Relaxed point defects in TeCd4Si3Be3O12 (P-43n)

Each is one defect in a periodic cell, named by the atoms that it adds and removes. Nearby atoms may have rearranged, and its site needn't be the most stable one. Unless it was free, the lattice is the bulk crystal's, which may come from another functional.

Be in place of one Te atom (Be13Cd16O48Si12Te3, charge +2), loosely relaxed in r2SCAN:
92
Lattice="8.5905 8.5905 0 8.5905 0 -8.5905 0 8.5905 -8.5905" pbc="T T T"
Cd 9.963 9.975 -15.968
Cd 15.809 15.788 -15.961
Be 8.597 8.588 -14.208
O 7.682 7.596 -13.465
O 9.51 9.577 -13.459
Si 8.694 6.382 -12.856
Si 8.495 10.791 -12.854
Te 12.887 12.88 -12.897
Be 10.791 8.485 -12.838
Be 6.393 8.695 -12.837
O 9.993 7.185 -12.297
O 7.196 9.988 -12.293
O 7.989 5.563 -11.667
O 5.567 8.025 -11.667
O 11.619 9.151 -11.665
O 9.197 11.611 -11.663
Cd 5.828 5.854 -11.262
Cd 11.36 11.321 -11.266
Be 8.589 4.3 -10.763
Si 4.318 8.598 -10.769
Si 12.867 8.576 -10.769
Be 8.596 12.875 -10.762
Cd 15.36 10.415 -10.502
Cd 10.413 15.356 -10.502
Cd 10.195 6.972 -10.081
Cd 6.995 10.199 -10.075
O 7.335 3.783 -9.856
O 9.832 4.811 -9.873
O 3.786 7.337 -9.867
O 12.351 7.339 -9.859
O 4.836 9.835 -9.861
O 13.399 9.837 -9.867
O 7.354 12.362 -9.869
O 9.848 13.393 -9.854
O 5.557 5.565 -9.097
O 11.628 11.612 -9.102
Si 6.445 4.299 -8.581
Si 10.73 4.255 -8.624
Be 12.923 6.433 -8.623
Be 4.286 6.451 -8.578
Te 8.583 8.591 -8.563
Be 4.262 10.743 -8.626
Be 12.898 10.726 -8.58
Si 6.455 12.921 -8.623
Si 10.741 12.876 -8.581
O 5.573 3.019 -8.092
O 11.642 5.509 -8.089
O 3.021 5.565 -8.089
O 5.544 11.665 -8.09
O 9.83 3.646 -7.398
O 13.539 7.329 -7.385
O 3.644 9.848 -7.389
O 7.356 13.528 -7.397
O 7.348 4.815 -7.34
O 4.772 7.353 -7.335
O 12.409 9.825 -7.337
O 9.835 12.356 -7.344
Cd 6.935 6.976 -7.055
Cd 10.247 10.196 -7.055
Be 8.614 4.262 -6.481
Si 4.222 8.625 -6.473
Si 12.962 8.557 -6.473
Be 8.575 12.91 -6.481
Cd 5.847 2.724 -5.916
Cd 2.751 5.865 -5.913
Cd 11.317 5.869 -5.931
Cd 5.867 11.308 -5.932
O 5.628 0.518 -5.581
O 8.043 3.036 -5.564
O 0.555 5.545 -5.566
O 9.154 5.529 -5.599
O 11.704 8.026 -5.577
O 2.969 8.07 -5.581
O 5.482 9.151 -5.577
O 8.03 11.645 -5.6
O 7.273 7.27 -4.883
O 9.914 9.904 -4.883
Si 8.573 6.428 -4.373
Be 6.414 8.558 -4.371
Be 10.773 8.617 -4.371
Si 8.615 10.747 -4.375
Te 4.301 4.292 -4.308
O 9.792 7.398 -3.858
O 7.394 9.778 -3.86
O 3.044 0.506 -3.062
O 0.486 3.026 -3.07
O 8.106 5.555 -3.072
O 5.551 8.079 -3.063
Cd 2.68 2.694 -2.778
Cd 5.914 5.89 -2.774
O 3.011 3.004 -0.61
O 5.587 5.585 -0.608

Be in place of one Te atom (Be13Cd16O48Si12Te3, charge -2), loosely relaxed in r2SCAN:
92
Lattice="8.5905 8.5905 0 8.5905 0 -8.5905 0 8.5905 -8.5905" pbc="T T T"
Cd 10.084 10.06 -16.125
Cd 15.698 15.7 -16.135
O 7.308 7.307 -13.578
O 9.877 9.869 -13.579
Si 8.547 6.458 -12.971
Be 6.464 8.545 -12.97
Be 10.721 8.63 -12.97
Si 8.639 10.718 -12.971
Te 12.88 12.888 -12.886
O 9.795 7.377 -12.433
O 7.391 9.797 -12.433
O 8.049 5.6 -11.661
O 9.141 11.576 -11.661
O 5.595 8.05 -11.639
O 11.589 9.124 -11.64
Cd 5.883 5.873 -11.298
Cd 11.307 11.302 -11.3
Be 8.578 4.317 -10.754
Si 4.319 8.573 -10.752
Si 12.865 8.603 -10.752
Be 8.608 12.859 -10.755
Cd 10.163 7.021 -10.274
Cd 7.02 10.154 -10.276
O 7.328 3.799 -9.86
O 9.851 4.857 -9.859
O 3.79 7.323 -9.86
O 12.333 7.336 -9.86
O 4.851 9.84 -9.861
O 13.391 9.856 -9.865
O 7.335 12.317 -9.861
O 9.856 13.38 -9.857
Cd 15.692 10.064 -9.652
Cd 10.083 15.7 -9.625
O 5.554 5.564 -9.127
O 11.631 11.612 -9.127
Be 8.584 0.006 -8.58
Si 6.453 4.318 -8.597
Si 10.732 4.317 -8.593
Be 4.313 6.451 -8.599
Be 12.873 6.45 -8.59
Te 8.598 8.578 -8.592
Be 4.312 10.724 -8.591
Be 12.873 10.725 -8.601
Si 6.453 12.856 -8.595
Si 10.732 12.857 -8.597
O 5.547 3.059 -8.065
O 3.046 5.527 -8.065
O 11.63 5.565 -8.065
O 5.556 11.609 -8.065
O 9.858 3.796 -7.331
O 7.335 4.857 -7.332
O 4.854 7.335 -7.329
O 13.395 7.32 -7.327
O 12.334 9.838 -7.331
O 3.793 9.854 -7.327
O 9.852 12.318 -7.33
O 7.329 13.378 -7.334
Cd 7.026 7.022 -6.917
Cd 10.163 10.152 -6.917
Be 8.608 4.316 -6.437
Si 4.321 8.603 -6.439
Si 12.866 8.571 -6.439
Be 8.578 12.858 -6.438
Cd 5.899 2.687 -5.899
Cd 2.694 5.899 -5.898
Cd 11.304 5.874 -5.891
Cd 5.883 11.299 -5.893
O 11.589 8.05 -5.552
O 5.598 9.123 -5.551
O 5.495 0.553 -5.53
O 8.033 3.095 -5.542
O 0.559 5.49 -5.544
O 9.138 5.601 -5.531
O 3.099 8.033 -5.531
O 8.048 11.576 -5.531
O 7.393 7.38 -4.759
O 9.793 9.795 -4.759
Te 4.301 4.291 -4.301
Si 8.64 6.458 -4.219
Be 10.72 8.544 -4.22
Be 6.466 8.63 -4.22
Si 8.547 10.718 -4.22
O 9.878 7.306 -3.611
O 7.307 9.87 -3.613
O 3.099 0.555 -3.07
O 0.561 3.095 -3.059
O 8.033 5.49 -3.058
O 5.496 8.031 -3.068
Cd 2.696 2.688 -2.702
Cd 5.899 5.897 -2.704
O 3.05 3.061 -0.537
O 5.546 5.523 -0.538

Be in place of one Te atom (Be13Cd16O48Si12Te3, charge -4), loosely relaxed in r2SCAN:
92
Lattice="8.5905 8.5905 0 8.5905 0 -8.5905 0 8.5905 -8.5905" pbc="T T T"
Be 8.6 8.582 -17.152
Cd 9.901 9.898 -15.884
Cd 15.87 15.868 -15.882
O 7.288 7.288 -13.395
O 9.898 9.888 -13.396
Si 8.562 6.442 -12.894
Be 6.45 8.558 -12.899
Be 10.736 8.618 -12.9
Si 8.624 10.733 -12.895
Te 12.899 12.86 -12.879
O 9.83 7.345 -12.374
O 7.356 9.832 -12.374
O 8.072 5.578 -11.595
O 5.586 8.071 -11.597
O 11.601 9.108 -11.599
O 9.113 11.596 -11.595
Cd 5.894 5.89 -11.292
Cd 11.295 11.289 -11.299
Be 8.564 4.277 -10.735
Si 4.284 8.559 -10.738
Si 12.901 8.615 -10.737
Be 8.621 12.897 -10.736
Cd 10.213 6.972 -10.213
Cd 6.973 10.207 -10.213
O 7.3 3.77 -9.893
O 3.78 7.288 -9.891
O 13.408 9.886 -9.891
Cd 15.904 9.871 -9.899
O 9.888 13.402 -9.897
Cd 9.877 15.892 -9.906
O 9.836 4.811 -9.833
O 12.373 7.35 -9.837
O 4.811 9.825 -9.839
O 7.349 12.366 -9.832
O 5.589 5.583 -9.116
O 11.597 11.592 -9.118
Si 6.451 4.281 -8.625
Si 10.738 4.285 -8.569
Be 4.284 6.447 -8.625
Be 12.9 6.446 -8.566
Te 8.594 8.588 -8.596
Be 4.285 10.729 -8.567
Be 12.902 10.728 -8.627
Si 6.447 12.89 -8.568
Si 10.735 12.894 -8.626
O 5.493 3.095 -8.053
O 3.102 5.488 -8.055
O 11.599 5.585 -8.077
O 5.587 11.589 -8.076
O 7.353 4.806 -7.36
O 4.813 7.355 -7.353
O 12.371 9.82 -7.354
O 9.832 12.37 -7.361
O 9.893 3.782 -7.294
O 13.397 7.281 -7.294
O 3.788 9.895 -7.294
O 7.29 13.393 -7.292
Cd 6.97 6.965 -6.983
Cd 10.214 10.212 -6.983
Be 8.625 4.28 -6.454
Be 8.56 12.894 -6.453
Si 4.292 8.62 -6.449
Si 12.894 8.557 -6.45
Cd 2.644 5.945 -5.951
Cd 5.945 2.645 -5.946
Cd 11.29 5.889 -5.901
Cd 5.886 11.295 -5.894
O 9.115 5.582 -5.591
O 11.595 8.066 -5.587
O 5.591 9.114 -5.586
O 8.067 11.593 -5.589
O 5.489 0.537 -5.491
O 8.054 3.097 -5.494
O 0.54 5.486 -5.492
O 3.105 8.05 -5.493
O 7.353 7.343 -4.824
O 9.833 9.833 -4.824
Te 4.297 4.294 -4.319
Si 8.617 6.444 -4.294
Be 6.454 8.615 -4.289
Be 10.731 8.561 -4.29
Si 8.568 10.73 -4.293
O 9.885 7.297 -3.786
O 7.301 9.877 -3.782
O 3.097 0.543 -3.102
O 0.548 3.092 -3.102
O 8.046 5.492 -3.103
O 5.499 8.042 -3.101
Cd 2.668 2.663 -2.669
Cd 5.926 5.92 -2.669
O 3.101 3.097 -0.55
O 5.492 5.486 -0.55

Be in place of one Te atom (Be13Cd16O48Si12Te3, charge +3, atomic moments summing to 0.4 μB), loosely relaxed in r2SCAN:
92
Lattice="8.5905 8.5905 0 8.5905 0 -8.5905 0 8.5905 -8.5905" pbc="T T T"
Cd 10.215 10.226 -15.711
Cd 15.539 15.519 -15.684
Be 8.602 8.591 -14.108
O 7.666 7.556 -13.504
O 9.53 9.624 -13.492
Si 8.707 6.348 -12.867
Si 8.484 10.828 -12.864
Te 12.881 12.888 -12.941
Be 10.836 8.459 -12.843
Be 6.351 8.721 -12.845
O 9.968 7.211 -12.323
O 7.221 9.965 -12.322
O 7.987 5.551 -11.684
O 5.552 8.033 -11.687
O 11.636 9.145 -11.685
O 9.2 11.626 -11.679
Cd 5.822 5.857 -11.275
Cd 11.367 11.32 -11.279
Be 8.595 4.296 -10.769
Si 4.314 8.605 -10.772
Si 12.873 8.57 -10.77
Be 8.59 12.88 -10.767
Cd 15.287 10.483 -10.556
Cd 10.486 15.285 -10.554
Cd 10.176 6.999 -10.089
Cd 7.011 10.173 -10.087
O 9.85 4.826 -9.905
O 3.804 7.35 -9.856
O 12.341 7.319 -9.89
O 13.383 9.824 -9.852
O 4.845 9.854 -9.89
O 7.335 12.347 -9.905
O 7.355 3.792 -9.848
O 9.827 13.387 -9.844
O 5.544 5.55 -9.126
O 11.643 11.628 -9.13
Si 6.443 4.305 -8.59
Si 10.731 4.283 -8.648
Be 4.297 6.439 -8.583
Be 12.891 6.431 -8.649
Te 8.58 8.593 -8.571
Be 4.292 10.743 -8.648
Be 12.888 10.738 -8.584
Si 6.455 12.89 -8.649
Si 10.743 12.871 -8.59
O 5.579 3.017 -8.103
O 11.638 5.526 -8.106
O 3.017 5.568 -8.102
O 5.547 11.647 -8.107
O 9.809 3.739 -7.402
O 13.448 7.354 -7.397
O 3.732 9.823 -7.396
O 7.38 13.432 -7.404
O 7.318 4.838 -7.337
O 4.798 7.309 -7.321
O 12.385 9.869 -7.321
O 9.871 12.334 -7.337
Cd 6.975 7.006 -7.052
Cd 10.207 10.167 -7.052
Be 8.577 4.315 -6.482
Si 4.264 8.584 -6.47
Si 12.919 8.595 -6.471
Be 8.613 12.857 -6.482
Cd 5.9 11.268 -5.951
Cd 5.819 2.757 -5.927
Cd 2.783 5.829 -5.925
Cd 11.287 5.904 -5.949
O 5.635 0.511 -5.617
O 8.039 3.05 -5.588
O 0.559 5.535 -5.591
O 9.139 5.548 -5.597
O 11.688 8.048 -5.563
O 2.962 8.072 -5.613
O 5.496 9.127 -5.562
O 8.048 11.627 -5.596
O 7.272 7.278 -4.876
O 9.913 9.898 -4.875
Si 8.565 6.439 -4.362
Be 6.425 8.552 -4.353
Be 10.76 8.623 -4.353
Si 8.62 10.736 -4.361
Te 4.299 4.292 -4.277
O 9.794 7.395 -3.851
O 7.391 9.779 -3.851
O 3.035 0.508 -3.055
O 0.492 3.03 -3.07
O 8.103 5.554 -3.071
O 5.56 8.077 -3.054
Cd 2.676 2.687 -2.755
Cd 5.92 5.897 -2.754
O 2.996 2.993 -0.57
O 5.601 5.592 -0.566

Be in place of one Te atom (Be13Cd16O48Si12Te3, charge +1, atomic moments summing to 0.5 μB), loosely relaxed in r2SCAN:
92
Lattice="8.5905 8.5905 0 8.5905 0 -8.5905 0 8.5905 -8.5905" pbc="T T T"
Cd 15.795 15.897 -16.667
Cd 10.005 10.008 -15.897
Be 8.63 8.61 -14.174
O 7.691 7.623 -13.479
O 9.541 9.594 -13.392
Te 12.877 12.874 -12.964
Si 8.675 6.394 -12.869
Be 10.804 8.489 -12.817
Be 6.394 8.676 -12.846
Si 8.502 10.796 -12.822
O 9.997 7.175 -12.299
O 7.188 9.995 -12.283
O 7.975 5.564 -11.671
O 5.546 8.007 -11.661
O 11.628 9.168 -11.653
O 9.203 11.628 -11.64
Cd 5.799 5.818 -11.308
Cd 11.387 11.347 -11.279
Be 8.55 4.256 -10.766
Si 4.281 8.565 -10.767
Si 12.884 8.604 -10.762
Be 8.615 12.897 -10.753
Cd 10.072 15.636 -10.2
Cd 10.181 6.974 -10.082
Cd 15.689 9.955 -10.125
Cd 6.977 10.186 -10.063
O 7.318 3.647 -9.882
O 9.79 4.807 -9.852
O 3.695 7.314 -9.886
O 12.347 7.349 -9.875
O 13.448 9.851 -9.874
O 7.351 12.36 -9.887
O 9.848 13.461 -9.853
O 4.819 9.799 -9.848
O 5.557 5.524 -9.144
O 11.63 11.632 -9.122
Si 6.453 4.249 -8.63
Si 10.721 4.259 -8.626
Be 4.272 6.432 -8.614
Be 12.903 6.449 -8.633
Te 8.591 8.579 -8.551
Be 4.267 10.734 -8.624
Be 12.906 10.728 -8.602
Si 6.466 12.919 -8.629
Si 10.733 12.893 -8.6
O 5.557 3.019 -8.061
O 11.63 5.524 -8.111
O 3.031 5.555 -8.064
O 5.551 11.664 -8.101
O 9.852 3.671 -7.369
O 7.364 4.797 -7.391
O 4.789 7.348 -7.365
O 13.531 7.358 -7.428
O 3.679 9.852 -7.37
O 9.833 12.355 -7.359
O 7.378 13.552 -7.436
O 12.396 9.832 -7.348
Cd 6.951 6.952 -7.03
Cd 10.235 10.197 -7.031
Be 8.61 4.271 -6.48
Si 4.254 8.61 -6.474
Si 12.963 8.562 -6.485
Be 8.567 12.93 -6.493
Cd 5.855 2.726 -5.907
Cd 2.742 5.857 -5.901
Cd 11.294 5.896 -5.944
Cd 5.881 11.295 -5.933
O 5.61 0.535 -5.575
O 9.135 5.555 -5.605
O 11.698 8.03 -5.588
O 3.003 8.068 -5.564
O 5.517 9.139 -5.586
O 8.028 11.638 -5.599
O 8.055 3.051 -5.534
O 0.567 5.527 -5.548
O 7.307 7.309 -4.862
O 9.862 9.865 -4.875
Be 10.76 8.598 -4.351
Te 4.307 4.297 -4.312
Si 8.595 6.445 -4.35
Be 6.433 8.595 -4.335
Si 8.584 10.743 -4.346
O 9.832 7.36 -3.797
O 7.357 9.824 -3.776
O 3.043 0.533 -3.076
O 0.534 3.054 -3.096
O 8.089 5.55 -3.079
O 5.538 8.063 -3.073
Cd 2.693 2.703 -2.78
Cd 5.906 5.893 -2.803
O 3.011 3.007 -0.603
O 5.587 5.588 -0.622

Be in place of one Te atom (Be13Cd16O48Si12Te3, charge -1, atomic moments summing to 0.5 μB), loosely relaxed in r2SCAN:
92
Lattice="8.5905 8.5905 0 8.5905 0 -8.5905 0 8.5905 -8.5905" pbc="T T T"
Cd 10.17 10.008 -15.911
Cd 15.61 15.751 -15.91
O 7.325 7.316 -13.588
O 9.86 9.858 -13.59
Si 8.556 6.45 -12.956
Be 6.465 8.561 -12.963
Be 10.721 8.613 -12.964
Si 8.63 10.725 -12.955
Te 12.898 12.872 -12.885
O 9.795 7.375 -12.418
O 7.393 9.799 -12.417
O 8.037 5.594 -11.654
O 5.599 8.051 -11.665
O 11.586 9.123 -11.665
O 9.15 11.582 -11.655
Cd 5.866 5.875 -11.291
Cd 11.322 11.299 -11.291
Be 8.57 4.293 -10.75
Si 4.349 8.59 -10.758
Si 12.837 8.587 -10.758
Be 8.614 12.882 -10.75
Cd 10.135 6.988 -10.255
Cd 7.052 10.185 -10.254
O 7.328 3.731 -9.863
O 3.847 7.333 -9.855
O 12.303 7.317 -9.876
O 13.336 9.846 -9.859
O 4.884 9.859 -9.876
O 9.853 13.448 -9.859
O 9.832 4.828 -9.841
Cd 15.592 10.01 -9.778
O 7.354 12.345 -9.841
Cd 10.185 15.757 -9.766
O 5.567 5.534 -9.129
O 11.618 11.644 -9.129
Si 6.461 4.28 -8.603
Si 10.725 4.273 -8.591
Be 4.341 6.44 -8.589
Be 12.852 6.441 -8.607
Te 8.596 8.586 -8.587
Be 4.335 10.734 -8.607
Be 12.845 10.737 -8.591
Si 6.46 12.901 -8.591
Si 10.724 12.896 -8.602
O 5.548 3.03 -8.066
O 11.625 5.523 -8.06
O 3.045 5.557 -8.066
O 5.561 11.652 -8.058
O 9.848 3.711 -7.337
O 7.352 4.826 -7.347
O 4.879 7.311 -7.312
O 13.363 7.343 -7.347
O 3.825 9.831 -7.348
O 12.308 9.863 -7.315
O 9.835 12.349 -7.345
O 7.337 13.461 -7.337
Cd 7.05 6.987 -6.924
Cd 10.138 10.187 -6.923
Be 8.609 4.292 -6.441
Si 4.342 8.582 -6.439
Si 12.845 8.593 -6.439
Be 8.577 12.881 -6.441
Cd 5.887 2.7 -5.898
Cd 2.708 5.884 -5.895
Cd 11.306 5.885 -5.896
Cd 5.874 11.295 -5.89
O 5.52 0.543 -5.565
O 3.077 8.041 -5.565
O 8.03 3.082 -5.541
O 0.565 5.502 -5.541
O 9.141 5.59 -5.541
O 11.595 8.055 -5.535
O 5.591 9.122 -5.535
O 8.043 11.586 -5.541
O 7.396 7.379 -4.765
O 9.79 9.796 -4.765
Te 4.297 4.298 -4.3
Si 8.637 6.452 -4.23
Be 6.464 8.623 -4.223
Be 10.721 8.552 -4.222
Si 8.548 10.724 -4.232
O 9.877 7.303 -3.61
O 7.306 9.875 -3.614
O 0.563 3.092 -3.066
O 8.03 5.493 -3.065
O 3.091 0.545 -3.046
O 5.504 8.04 -3.046
Cd 2.699 2.691 -2.715
Cd 5.893 5.892 -2.717
O 3.04 3.021 -0.543
O 5.556 5.563 -0.544
Be 8.585 8.593 -0.077

Be in place of one Te atom (Be13Cd16O48Si12Te3, charge -3, atomic moments summing to 0.5 μB), loosely relaxed in r2SCAN:
92
Lattice="8.5905 8.5905 0 8.5905 0 -8.5905 0 8.5905 -8.5905" pbc="T T T"
Cd 9.998 9.982 -16.019
Cd 15.783 15.777 -16.019
O 7.296 7.297 -13.493
O 9.891 9.88 -13.493
Si 8.552 6.45 -12.937
Be 6.458 8.55 -12.938
Be 10.727 8.625 -12.939
Si 8.634 10.726 -12.936
Te 12.887 12.885 -12.885
O 9.811 7.361 -12.408
O 7.377 9.813 -12.407
O 8.059 5.591 -11.629
O 5.593 8.058 -11.618
O 11.592 9.117 -11.62
O 9.128 11.586 -11.629
Cd 5.89 5.881 -11.293
Cd 11.299 11.294 -11.295
Be 8.572 4.299 -10.745
Si 4.304 8.565 -10.745
Si 12.881 8.61 -10.745
Be 8.614 12.877 -10.745
Cd 6.998 10.178 -10.25
Cd 10.184 7 -10.247
O 7.312 3.788 -9.877
O 3.783 7.304 -9.876
O 13.4 9.874 -9.88
O 9.873 13.39 -9.876
O 9.844 4.836 -9.845
O 12.351 7.344 -9.848
O 4.833 9.831 -9.848
Cd 15.784 9.981 -9.766
O 7.342 12.34 -9.845
Cd 9.992 15.784 -9.754
O 5.568 5.573 -9.121
O 11.617 11.604 -9.123
Be 8.588 0.001 -8.587
Si 6.45 4.3 -8.61
Si 10.737 4.301 -8.581
Be 4.298 6.448 -8.611
Be 12.887 6.448 -8.578
Te 8.602 8.578 -8.586
Be 4.299 10.727 -8.578
Be 12.888 10.727 -8.612
Si 6.448 12.873 -8.581
Si 10.736 12.875 -8.61
O 5.521 3.076 -8.056
O 3.073 5.509 -8.056
O 11.616 5.575 -8.068
O 5.57 11.599 -8.068
O 9.875 3.788 -7.314
O 7.344 4.837 -7.346
O 4.836 7.346 -7.342
O 13.399 7.301 -7.311
O 12.35 9.828 -7.344
O 3.787 9.874 -7.31
O 9.842 12.339 -7.346
O 7.311 13.386 -7.314
Cd 7.004 7.001 -6.947
Cd 10.183 10.174 -6.947
Be 8.616 4.299 -6.446
Si 4.307 8.611 -6.445
Si 12.879 8.564 -6.444
Be 8.57 12.875 -6.446
Cd 5.917 2.671 -5.917
Cd 2.677 5.914 -5.916
Cd 11.297 5.881 -5.895
Cd 5.888 11.294 -5.895
O 9.127 5.593 -5.56
O 11.59 8.057 -5.569
O 5.596 9.117 -5.57
O 8.058 11.583 -5.56
O 5.491 0.547 -5.511
O 8.043 3.096 -5.52
O 0.552 5.488 -5.521
O 3.103 8.038 -5.513
O 7.378 7.364 -4.787
O 9.808 9.811 -4.787
Te 4.297 4.295 -4.308
Si 8.633 6.451 -4.253
Be 6.46 8.624 -4.252
Be 10.726 8.55 -4.251
Si 8.553 10.724 -4.254
O 9.888 7.298 -3.692
O 7.298 9.877 -3.694
O 3.1 0.549 -3.085
O 0.555 3.094 -3.079
O 8.04 5.491 -3.078
O 5.495 8.036 -3.085
Cd 2.683 2.677 -2.687
Cd 5.91 5.907 -2.688
O 3.077 3.08 -0.545
O 5.518 5.504 -0.546

Be in place of one Si atom (Be13Cd16O48Si11Te4, charge -2), relaxed in r2SCAN:
92
Lattice="8.5905 8.5905 0 8.5905 0 -8.5905 0 8.5905 -8.5905" pbc="T T T"
Te 8.636 8.659 -17.103
Cd 10.312 10.458 -15.704
Cd 15.601 15.607 -15.595
O 9.852 9.846 -13.469
O 7.352 7.342 -13.42
Te 12.835 12.966 -12.953
Si 8.604 6.449 -12.857
Be 6.443 8.591 -12.885
Be 10.73 8.59 -12.886
Si 8.604 10.732 -12.915
O 7.35 9.841 -12.353
O 9.854 7.333 -12.304
O 11.663 9.186 -11.67
O 9.134 11.641 -11.657
O 8.021 5.541 -11.639
O 5.535 8.058 -11.635
Cd 5.874 5.88 -11.312
Cd 11.314 11.339 -11.331
Si 12.904 8.645 -10.766
Be 8.6 4.274 -10.734
Si 4.282 8.62 -10.744
Be 8.588 12.887 -10.741
Cd 7.011 10.163 -10.174
Cd 15.649 10.173 -10.198
Cd 10.312 6.724 -10.066
Cd 10.164 15.626 -10.137
O 7.292 3.751 -9.852
O 9.883 4.654 -9.944
O 12.421 7.39 -9.882
O 13.449 9.903 -9.878
O 3.752 7.362 -9.834
O 4.864 9.84 -9.836
O 7.363 12.325 -9.834
O 9.853 13.429 -9.848
O 5.519 5.536 -9.153
O 11.623 11.63 -9.135
Te 8.636 8.523 -8.675
Si 6.422 4.295 -8.591
Be 10.738 4.294 -8.592
Be 4.297 6.446 -8.588
Be 12.876 6.439 -8.612
Be 4.284 10.743 -8.57
Be 12.888 10.736 -8.593
Si 6.463 12.886 -8.591
Si 10.738 12.886 -8.59
O 11.593 5.647 -8.236
O 5.522 3.052 -8.03
O 3.03 5.555 -8.047
O 5.593 11.625 -8.046
O 7.293 4.843 -7.331
O 4.86 7.279 -7.304
O 13.455 7.342 -7.345
O 3.831 9.792 -7.299
O 12.341 9.818 -7.347
O 9.854 12.341 -7.333
O 7.365 13.448 -7.35
O 9.883 3.938 -7.238
Cd 7.062 7.012 -6.984
Cd 10.161 10.142 -7.044
Be 8.6 4.318 -6.448
Si 4.314 8.537 -6.416
Si 12.872 8.561 -6.437
Be 8.588 12.883 -6.441
Cd 11.163 5.773 -6.165
Cd 5.878 2.707 -5.871
Cd 5.826 11.277 -5.877
Cd 2.721 5.845 -5.85
O 11.622 8.009 -5.553
O 8.025 11.6 -5.606
O 5.534 0.532 -5.545
O 8.022 3.051 -5.543
O 0.542 5.54 -5.525
O 9.053 5.589 -5.498
O 3.073 7.996 -5.512
O 5.57 9.098 -5.545
O 9.81 9.805 -4.891
O 7.316 7.342 -4.803
Be 6.442 8.591 -4.295
Be 10.745 8.59 -4.295
Si 8.57 10.71 -4.349
Te 4.244 4.219 -4.229
Si 8.572 6.471 -4.241
O 7.312 9.842 -3.788
O 9.815 7.373 -3.7
O 0.463 3.004 -3.094
O 3.033 0.583 -3.04
O 8.026 5.58 -2.986
O 5.57 8.082 -3.045
Cd 5.827 5.904 -2.715
Cd 2.572 2.816 -2.427
O 5.593 5.556 -0.547
O 3.001 2.942 -0.359

Be in place of one Si atom (Be13Cd16O48Si11Te4, charge -1, atomic moments summing to 0.9 μB), loosely relaxed in r2SCAN:
92
Lattice="8.5905 8.5905 0 8.5905 0 -8.5905 0 8.5905 -8.5905" pbc="T T T"
Te 8.642 8.663 -17.107
Cd 10.305 10.421 -15.654
Cd 15.601 15.607 -15.582
O 9.857 9.847 -13.471
O 7.348 7.335 -13.407
Te 12.837 12.97 -12.954
Si 8.604 6.447 -12.855
Be 6.442 8.591 -12.885
Be 10.739 8.591 -12.886
Si 8.605 10.734 -12.917
O 7.346 9.848 -12.366
O 9.859 7.332 -12.305
O 11.657 9.18 -11.662
O 9.132 11.644 -11.663
O 8.039 5.553 -11.613
O 5.538 8.07 -11.628
Cd 5.872 5.892 -11.313
Cd 11.312 11.343 -11.325
Si 12.904 8.643 -10.763
Be 8.586 4.27 -10.745
Si 4.279 8.622 -10.743
Be 8.586 12.886 -10.74
Cd 7.007 10.167 -10.191
Cd 15.64 10.167 -10.192
Cd 10.312 6.757 -10.119
Cd 10.167 15.616 -10.138
O 9.926 4.644 -9.957
O 12.412 7.387 -9.872
O 13.449 9.897 -9.873
O 7.316 3.749 -9.842
O 3.754 7.368 -9.831
O 4.842 9.867 -9.849
O 7.354 12.325 -9.834
O 9.852 13.426 -9.849
O 5.529 5.537 -9.152
O 11.625 11.629 -9.133
Te 8.642 8.513 -8.671
Si 6.429 4.296 -8.59
Be 10.738 4.297 -8.589
Be 4.299 6.444 -8.589
Be 12.89 6.449 -8.616
Be 4.297 10.732 -8.564
Be 12.89 10.738 -8.591
Si 6.456 12.887 -8.591
Si 10.737 12.886 -8.59
O 11.555 5.657 -8.243
O 5.531 3.053 -8.029
O 3.031 5.555 -8.049
O 5.565 11.637 -8.045
O 7.318 4.844 -7.34
O 4.859 7.288 -7.31
O 13.435 7.316 -7.331
O 3.82 9.799 -7.305
O 12.344 9.814 -7.349
O 9.852 12.342 -7.332
O 7.355 13.446 -7.348
O 9.929 3.947 -7.222
Cd 7.049 7.017 -6.988
Cd 10.165 10.15 -7.046
Be 8.588 4.322 -6.437
Si 4.314 8.54 -6.418
Si 12.871 8.56 -6.438
Be 8.585 12.884 -6.442
Cd 11.173 5.821 -6.129
Cd 5.876 2.695 -5.869
Cd 2.717 5.844 -5.858
Cd 5.834 11.285 -5.869
O 5.536 0.521 -5.55
O 8.042 3.038 -5.57
O 11.615 8.008 -5.555
O 8.025 11.605 -5.599
O 0.539 5.536 -5.519
O 9.066 5.58 -5.504
O 3.067 8.003 -5.52
O 5.568 9.106 -5.548
O 9.816 9.814 -4.885
O 7.319 7.34 -4.811
Be 6.443 8.591 -4.295
Be 10.736 8.59 -4.296
Si 8.57 10.713 -4.347
Te 4.244 4.217 -4.227
Si 8.572 6.468 -4.245
O 7.317 9.843 -3.78
O 9.819 7.365 -3.708
O 0.473 3.012 -3.089
O 3.027 0.583 -3.039
O 8.027 5.575 -2.994
O 5.566 8.076 -3.044
Cd 5.837 5.899 -2.721
Cd 2.575 2.765 -2.464
O 5.571 5.549 -0.549
O 2.951 2.922 -0.347
